Relaxed structures from a DFT study of phenol adsorbed on hydroxylated monoclinic ZrO2(-111), with 4.5 bridging OH per nm²

They can include metastable forms and reference structures, such as a clean host or a free molecule. Learned potentials proposed many of the starting structures, and made any amorphous part.

A slab (C6H18O79Zr36), relaxed in r2SCAN+rVV10 with the first 45 atoms held:
139
Lattice="11.9703 0 0 -4.9808 11.1149 0 0 0 31" pbc="T T F"
H 0.136 2.003 5.001
H 6.455 5.707 5.001
H 0.808 9.414 5
H 7.439 2.711 5.131
H 1.79 6.416 5.131
H -3.862 10.115 5.135
O -0.314 2.757 5.399
O 6.005 6.461 5.4
O 0.357 10.167 5.4
O 7.946 3.331 5.665
O 2.297 7.037 5.664
O -3.355 10.739 5.665
O 10.665 0.424 6.316
O 5.014 4.129 6.315
O -0.636 7.834 6.316
O 4.149 0.677 6.63
O 8.146 0.699 6.563
Zr 9.684 2.355 6.648
O -1.501 4.382 6.631
O 2.496 4.404 6.561
Zr 4.033 6.059 6.648
O -3.155 8.109 6.562
O 4.819 8.087 6.63
Zr -1.617 9.764 6.647
Zr 3.741 2.632 7.046
Zr -1.91 6.337 7.046
Zr 4.411 10.042 7.046
Zr 6.226 0.108 7.101
Zr 0.575 3.813 7.1
Zr 6.894 7.518 7.101
O 1.75 2.014 7.175
O 8.07 5.719 7.178
O 2.42 9.424 7.178
Zr 0.501 0.4 7.405
Zr 6.821 4.106 7.405
Zr 1.17 7.811 7.405
O 5.89 2.14 7.743
O 0.24 5.845 7.743
O 6.559 9.55 7.743
O -0.659 2.231 8.026
O 5.661 5.936 8.027
O 0.011 9.641 8.027
O 8.57 3.07 8.241
O 2.919 6.775 8.241
O -2.731 10.48 8.24
O 3.788 3.016 8.983
O -1.858 6.7 8.999
O 4.477 10.433 8.987
O 6.676 0.185 9.307
O 1.033 3.905 9.314
O 7.36 7.597 9.327
O 0.242 0.307 9.542
O 6.569 4.03 9.542
O 0.912 7.722 9.547
Zr -0.091 5.734 9.85
Zr 5.546 2.039 9.855
Zr 6.231 9.439 9.86
O 4.246 0.462 10.045
O -1.403 4.166 10.037
O 4.916 7.886 10.009
Zr -0.265 2.329 10.125
Zr 6.042 6.044 10.174
Zr 0.39 9.744 10.165
Zr 8.616 3.546 10.277
Zr 2.97 7.273 10.256
Zr -2.68 10.948 10.259
O 9.761 1.729 10.438
O 4.087 5.457 10.408
O -1.57 9.12 10.398
Zr 8.425 0.162 10.563
Zr 2.793 3.873 10.596
Zr -2.876 7.555 10.608
O 1.788 1.866 10.869
O 8.103 5.556 10.92
O 2.456 9.301 10.88
O 7.302 1.988 11.063
O 1.655 5.708 11.122
O -4.003 9.388 11.126
O 4.551 2.959 11.425
O -1.1 6.587 11.47
O 5.217 10.315 11.46
O -0.19 2.848 12.148
O 6.109 6.564 12.184
O 0.42 10.136 12.187
O 3.324 7.402 12.396
O -2.332 11.041 12.392
O 8.951 3.609 12.468
O 8.129 0.074 12.676
O 2.436 3.744 12.699
O -3.21 7.434 12.726
Zr 1.558 1.754 13.012
Zr 2.17 9.198 13.031
Zr 7.826 5.476 13.062
O 0.234 0.2 13.258
Zr 7.681 2.023 13.335
Zr 2.142 5.808 13.318
Zr -3.561 9.483 13.348
Zr 4.565 3.263 13.426
O 6.602 3.86 13.369
Zr -1.063 6.951 13.416
O 0.94 7.59 13.355
Zr 5.242 10.732 13.403
O 5.695 1.41 13.487
Zr -1.22 3.556 13.67
O 4.175 5.266 13.715
O 0.206 5.19 13.839
Zr 4.973 7.298 13.767
O -1.473 8.901 13.81
O 6.468 8.934 13.815
Zr -0.695 10.946 13.764
O 9.758 1.663 14.023
O 3.286 1.744 14.115
O -2.325 5.372 14.142
O 3.981 9.226 14.119
O 0.419 2.554 14.729
O 6.629 6.269 14.765
O 1.093 10.098 14.756
O 3.061 6.856 15.046
O -2.678 10.539 15.024
H 1.609 10.81 15.165
H 0.972 3.056 15.342
H 6.315 5.499 15.259
O 7.371 1.859 15.434
H 1.88 0.176 15.455
H 2.617 7.608 15.455
H 6.151 2.667 15.734
O 5.31 3.283 15.727
H 8.156 1.933 15.985
H 3.28 4.726 16.377
C 4.329 2.866 16.584
C 3.258 3.729 16.808
H 5.205 0.947 16.978
C 4.356 1.598 17.156
C 2.19 3.293 17.583
H 1.358 3.965 17.768
C 3.277 1.177 17.924
C 2.186 2.013 18.132
H 3.287 0.18 18.35
H 1.347 1.676 18.728

A slab (C6H18O79Zr36), relaxed in r2SCAN+rVV10 with the first 45 atoms held:
139
Lattice="11.9703 0 0 -4.9808 11.1149 0 0 0 31" pbc="T T F"
H 0.136 2.003 5.001
H 6.455 5.707 5.001
H 0.808 9.414 5
H 7.439 2.711 5.131
H 1.79 6.416 5.131
H -3.862 10.115 5.135
O -0.314 2.757 5.399
O 6.005 6.461 5.4
O 0.357 10.167 5.4
O 7.946 3.331 5.665
O 2.297 7.037 5.664
O -3.355 10.739 5.665
O 10.665 0.424 6.316
O 5.014 4.129 6.315
O -0.636 7.834 6.316
O 4.149 0.677 6.63
O 8.146 0.699 6.563
Zr 9.684 2.355 6.648
O -1.501 4.382 6.631
O 2.496 4.404 6.561
Zr 4.033 6.059 6.648
O -3.155 8.109 6.562
O 4.819 8.087 6.63
Zr -1.617 9.764 6.647
Zr 3.741 2.632 7.046
Zr -1.91 6.337 7.046
Zr 4.411 10.042 7.046
Zr 6.226 0.108 7.101
Zr 0.575 3.813 7.1
Zr 6.894 7.518 7.101
O 1.75 2.014 7.175
O 8.07 5.719 7.178
O 2.42 9.424 7.178
Zr 0.501 0.4 7.405
Zr 6.821 4.106 7.405
Zr 1.17 7.811 7.405
O 5.89 2.14 7.743
O 0.24 5.845 7.743
O 6.559 9.55 7.743
O -0.659 2.231 8.026
O 5.661 5.936 8.027
O 0.011 9.641 8.027
O 8.57 3.07 8.241
O 2.919 6.775 8.241
O -2.731 10.48 8.24
O 3.791 2.996 8.993
O -1.85 6.726 8.986
O 4.465 10.422 8.985
O 6.681 0.198 9.315
O 1.036 3.893 9.322
O 7.35 7.602 9.313
O 0.247 0.319 9.543
O 6.561 4.016 9.545
O 0.91 7.721 9.543
Zr 5.56 2.029 9.847
Zr 6.226 9.445 9.849
Zr -0.093 5.736 9.853
O 4.246 0.461 10.048
O -1.405 4.176 10.014
O 4.919 7.872 10.039
Zr -0.28 2.336 10.172
Zr 6.039 6.037 10.162
Zr 0.4 9.743 10.153
Zr 8.62 3.558 10.257
Zr 2.968 7.251 10.255
Zr -2.683 10.957 10.28
O 9.74 1.737 10.408
O 4.082 5.422 10.398
O -1.551 9.142 10.438
Zr 8.432 0.164 10.588
Zr 2.771 3.858 10.593
Zr -2.878 7.574 10.575
O 1.779 1.851 10.913
O 8.105 5.583 10.877
O 2.465 9.277 10.862
O 7.304 1.996 11.116
O 1.644 5.695 11.117
O -4 9.408 11.093
O 4.543 2.892 11.445
O -1.105 6.618 11.446
O 5.223 10.343 11.432
O -0.226 2.841 12.185
O 6.077 6.45 12.185
O 0.482 10.225 12.175
O 8.98 3.669 12.396
O 3.315 7.341 12.391
O -2.342 11.042 12.503
O 8.1 0.036 12.687
O 2.433 3.743 12.693
O -3.199 7.466 12.676
Zr 7.831 5.475 13.022
Zr 2.224 9.169 13.014
Zr 1.503 1.787 13.057
Zr 7.792 2.084 13.334
O 6.592 3.871 13.325
Zr 2.084 5.776 13.339
O 0.921 7.593 13.312
O 0.267 0.163 13.371
Zr 4.585 3.257 13.385
Zr -1.082 7.01 13.389
Zr -3.591 9.449 13.353
Zr 5.248 10.657 13.395
O 6.428 8.821 13.603
Zr -0.56 10.998 13.741
O 5.834 1.485 13.788
O 9.834 1.524 13.774
Zr -1.35 3.579 13.776
O 0.142 5.216 13.795
O 4.173 5.202 13.789
Zr 4.957 7.225 13.752
O -1.542 8.993 13.947
O 3.312 1.742 14.145
O -2.346 5.507 14.121
O 3.99 9.139 14.116
O 0.36 2.643 14.736
O 1.164 10.009 14.697
O 6.714 6.304 14.761
O 8.694 3.155 15.036
O 3.011 6.823 15.036
H 7.25 6.904 15.292
H 0.158 1.949 15.38
H 8.243 3.91 15.431
H 2.598 7.597 15.432
H 0.879 9.483 15.448
O -3.585 9.838 15.508
H -2.104 10.341 15.887
H 5.957 8.925 15.951
O -1.185 10.762 15.952
C -4.533 10.447 16.232
H 3.66 0.528 16.319
C 6.151 9.899 16.374
H 1.68 1.007 16.806
C 0.7 0.551 16.883
H 4.163 10.128 17.124
C 5.15 10.574 17.064
C -0.3 1.208 17.594
C 10.386 0.683 17.669
H -0.072 2.155 18.07
H 9.603 1.215 18.191

A slab (C6H18O79Zr36), relaxed in r2SCAN+rVV10 with the first 45 atoms held:
139
Lattice="11.9703 0 0 -4.9808 11.1149 0 0 0 31" pbc="T T F"
H 0.136 2.003 5.001
H 6.455 5.707 5.001
H 0.808 9.414 5
H 7.439 2.711 5.131
H 1.79 6.416 5.131
H -3.862 10.115 5.135
O -0.314 2.757 5.399
O 6.005 6.461 5.4
O 0.357 10.167 5.4
O 7.946 3.331 5.665
O 2.297 7.037 5.664
O -3.355 10.739 5.665
O 10.665 0.424 6.316
O 5.014 4.129 6.315
O -0.636 7.834 6.316
O 4.149 0.677 6.63
O 8.146 0.699 6.563
Zr 9.684 2.355 6.648
O -1.501 4.382 6.631
O 2.496 4.404 6.561
Zr 4.033 6.059 6.648
O -3.155 8.109 6.562
O 4.819 8.087 6.63
Zr -1.617 9.764 6.647
Zr 3.741 2.632 7.046
Zr -1.91 6.337 7.046
Zr 4.411 10.042 7.046
Zr 6.226 0.108 7.101
Zr 0.575 3.813 7.1
Zr 6.894 7.518 7.101
O 1.75 2.014 7.175
O 8.07 5.719 7.178
O 2.42 9.424 7.178
Zr 0.501 0.4 7.405
Zr 6.821 4.106 7.405
Zr 1.17 7.811 7.405
O 5.89 2.14 7.743
O 0.24 5.845 7.743
O 6.559 9.55 7.743
O -0.659 2.231 8.026
O 5.661 5.936 8.027
O 0.011 9.641 8.027
O 8.57 3.07 8.241
O 2.919 6.775 8.241
O -2.731 10.48 8.24
O 3.795 3.007 8.989
O -1.855 6.716 8.988
O 4.466 10.42 8.992
O 6.689 0.198 9.323
O 1.033 3.897 9.314
O 7.352 7.607 9.321
O 0.241 0.316 9.544
O 6.562 4.017 9.546
O 0.91 7.723 9.546
Zr 5.561 2.029 9.844
Zr -0.089 5.734 9.844
Zr 6.226 9.444 9.854
O 4.247 0.465 10.013
O -1.407 4.169 10.014
O 4.915 7.874 10.023
Zr -0.283 2.338 10.164
Zr 6.035 6.045 10.17
Zr 0.388 9.749 10.17
Zr 8.619 3.558 10.261
Zr 2.966 7.258 10.265
Zr -2.68 10.966 10.26
O 9.74 1.73 10.418
O 4.088 5.427 10.409
O -1.56 9.135 10.415
Zr 8.434 0.153 10.596
Zr 2.773 3.864 10.585
Zr -2.877 7.569 10.584
O 1.776 1.873 10.884
O 8.094 5.579 10.883
O 2.447 9.281 10.887
O 7.303 1.995 11.124
O 1.646 5.692 11.11
O -3.996 9.409 11.111
O 4.545 2.893 11.439
O -1.111 6.585 11.441
O 5.218 10.306 11.454
O -0.216 2.845 12.187
O 6.083 6.513 12.199
O 0.432 10.23 12.191
O 8.975 3.669 12.408
O 3.33 7.34 12.392
O -2.308 11.075 12.395
O 8.085 0.04 12.695
O 2.443 3.75 12.69
O -3.205 7.456 12.685
Zr 1.528 1.777 13.022
Zr 7.834 5.489 13.025
Zr 2.184 9.183 13.024
O 0.269 0.182 13.285
Zr 7.756 2.069 13.308
O 6.596 3.876 13.318
Zr 2.117 5.787 13.33
O 0.931 7.582 13.277
Zr -3.535 9.496 13.319
Zr 4.596 3.255 13.382
Zr -1.057 6.964 13.38
Zr 5.27 10.664 13.416
O 9.829 1.54 13.741
O 5.822 1.485 13.82
Zr -1.34 3.556 13.758
O 4.183 5.213 13.805
Zr 4.965 7.241 13.795
O -1.466 8.92 13.801
O 6.521 8.883 13.813
Zr -0.676 10.95 13.791
O 0.184 5.188 13.86
O 3.314 1.766 14.127
O -2.336 5.464 14.12
O 3.998 9.141 14.065
O 0.369 2.556 14.774
O 6.714 6.282 14.772
O 1.078 10.014 14.756
O 2.998 6.841 15.034
O -2.64 10.553 15.036
O 8.699 3.114 15.104
H 1.596 10.694 15.213
H 0.878 3.187 15.294
H 7.209 6.943 15.268
H 1.914 0.22 15.404
H 2.568 7.607 15.432
H 8.251 3.87 15.502
H 8.482 1.68 15.943
H 10.735 0.945 16.033
O 8.048 0.816 16.194
C 10.322 0.009 16.396
H 7.255 10.182 16.619
C 3.958 10.979 16.568
C 6.185 10.07 16.751
C 3.442 9.804 17.116
C 5.67 8.885 17.26
H 2.371 9.72 17.259
H 6.332 8.073 17.538
C 4.295 8.766 17.451
H 3.885 7.852 17.864

A slab (C6H18O79Zr36), relaxed in r2SCAN+rVV10 with the first 45 atoms held:
139
Lattice="11.9703 0 0 -4.9808 11.1149 0 0 0 31" pbc="T T F"
H 0.136 2.003 5.001
H 6.455 5.707 5.001
H 0.808 9.414 5
H 7.439 2.711 5.131
H 1.79 6.416 5.131
H -3.862 10.115 5.135
O -0.314 2.757 5.399
O 6.005 6.461 5.4
O 0.357 10.167 5.4
O 7.946 3.331 5.665
O 2.297 7.037 5.664
O -3.355 10.739 5.665
O 10.665 0.424 6.316
O 5.014 4.129 6.315
O -0.636 7.834 6.316
O 4.149 0.677 6.63
O 8.146 0.699 6.563
Zr 9.684 2.355 6.648
O -1.501 4.382 6.631
O 2.496 4.404 6.561
Zr 4.033 6.059 6.648
O -3.155 8.109 6.562
O 4.819 8.087 6.63
Zr -1.617 9.764 6.647
Zr 3.741 2.632 7.046
Zr -1.91 6.337 7.046
Zr 4.411 10.042 7.046
Zr 6.226 0.108 7.101
Zr 0.575 3.813 7.1
Zr 6.894 7.518 7.101
O 1.75 2.014 7.175
O 8.07 5.719 7.178
O 2.42 9.424 7.178
Zr 0.501 0.4 7.405
Zr 6.821 4.106 7.405
Zr 1.17 7.811 7.405
O 5.89 2.14 7.743
O 0.24 5.845 7.743
O 6.559 9.55 7.743
O -0.659 2.231 8.026
O 5.661 5.936 8.027
O 0.011 9.641 8.027
O 8.57 3.07 8.241
O 2.919 6.775 8.241
O -2.731 10.48 8.24
O 3.795 3.018 8.983
O -1.857 6.7 8.993
O 4.474 10.432 8.987
O 6.681 0.191 9.312
O 1.031 3.904 9.316
O 7.357 7.598 9.324
O 0.241 0.313 9.543
O 6.568 4.025 9.543
O 0.91 7.72 9.546
Zr -0.089 5.734 9.847
Zr 5.554 2.036 9.851
Zr 6.229 9.442 9.855
O 4.249 0.463 10.029
O -1.402 4.163 10.047
O 4.916 7.88 10.009
Zr -0.268 2.334 10.158
Zr 6.039 6.041 10.171
Zr 0.389 9.746 10.166
Zr 8.622 3.543 10.277
Zr 2.97 7.266 10.254
Zr -2.679 10.959 10.254
O 9.754 1.728 10.439
O 4.09 5.445 10.409
O -1.568 9.127 10.397
Zr 8.425 0.159 10.571
Zr 2.786 3.869 10.587
Zr -2.876 7.566 10.59
O 1.796 1.872 10.862
O 8.105 5.556 10.906
O 2.456 9.29 10.87
O 7.306 1.994 11.081
O 1.654 5.702 11.117
O -4.002 9.402 11.112
O 4.542 2.927 11.43
O -1.107 6.591 11.45
O 5.21 10.304 11.455
O -0.194 2.813 12.187
O 6.097 6.551 12.189
O 0.423 10.156 12.187
O 3.332 7.381 12.391
O -2.308 11.055 12.388
O 8.979 3.635 12.505
O 8.105 0.054 12.675
O 2.448 3.749 12.692
O -3.216 7.457 12.691
Zr 1.559 1.759 13.009
Zr 7.832 5.481 13.032
Zr 2.18 9.185 13.013
O 0.246 0.185 13.227
Zr 7.705 2.03 13.335
O 6.591 3.872 13.29
Zr 2.138 5.795 13.32
O 0.941 7.574 13.304
Zr -3.557 9.495 13.326
Zr 4.578 3.255 13.403
Zr -1.062 6.973 13.389
Zr 5.248 10.725 13.398
O 5.738 1.413 13.571
O 4.189 5.252 13.749
Zr -1.232 3.571 13.762
O 0.193 5.189 13.849
Zr 4.965 7.281 13.772
O -1.481 8.911 13.812
Zr -0.69 10.952 13.779
O 9.764 1.59 13.938
O 6.491 8.932 13.874
O 3.308 1.753 14.127
O -2.345 5.469 14.145
O 3.987 9.2 14.107
O 0.467 2.525 14.72
O 1.074 9.996 14.738
O 6.699 6.31 14.76
O 3.034 6.851 15.038
O -2.681 10.552 15.02
H 7.205 6.941 15.281
H 1.579 10.635 15.253
H 1.864 0.198 15.421
H 0.944 3.017 15.393
H 2.578 7.604 15.433
O 7.583 2.206 15.466
H 6.052 4.38 15.619
H 9.12 2.892 15.934
O 9.901 3.502 15.933
H 9.523 4.388 16.023
C 5.665 3.499 16.116
C 6.441 2.325 16.159
H 3.864 4.479 16.719
C 4.436 3.558 16.776
C 5.975 1.253 16.933
H 6.602 0.375 17.045
C 3.957 2.466 17.489
C 4.746 1.322 17.576
H 2.999 2.51 17.992
H 4.404 0.471 18.156
